Relaxed crystal structures

Ge2WO6 (P42/mnm), relaxed in r2SCAN+U:
{"group": "P4_2/mnm", "cell": {"a": 4.501, "c": 8.98}, "sites": [["W", "2a", 0, 0, 0], ["Ge", "4e", 0, 0, 0.3323], ["O", "4f", 0.3141, 0.3141, 0], ["O", "8j", 0.2987, 0.2987, 0.324]]}

WMo3O6 (R3), relaxed in r2SCAN+U:
{"group": "R3", "cell": {"a": 5.265, "c": 15.027}, "sites": [["W", "3a", 0, 0, 0.348], ["Mo", "3a", 0, 0, 0.1596], ["Mo", "3a", 0, 0, 0.6597], ["Mo", "3a", 0, 0, 0.8488], ["O", "9b", 0.312, 0.0004, 0.2542], ["O", "9b", 0.6881, 0.0008, 0.7543]]}

WMo2O6 (P42nm), relaxed in r2SCAN+U:
{"group": "P4_2nm", "cell": {"a": 4.665, "c": 9.654}, "sites": [["W", "2a", 0, 0, 0], ["Mo", "2a", 0, 0, 0.3351], ["Mo", "2a", 0, 0, 0.6694], ["O", "4c", 0.2929, 0.2929, 0.0054], ["O", "4c", 0.3123, 0.3123, 0.3386], ["O", "4c", 0.3049, 0.3049, 0.665]]}

WMoO4 (I41md), relaxed in r2SCAN+U:
{"group": "I4_1md", "cell": {"a": 6.598, "c": 6.475}, "sites": [["Mo", "4a", 0, 0, 0], ["W", "4a", 0, 0, 0.5108], ["O", "8b", 0, 0.3126, 0.993], ["O", "8b", 0, 0.2979, 0.5118]]}
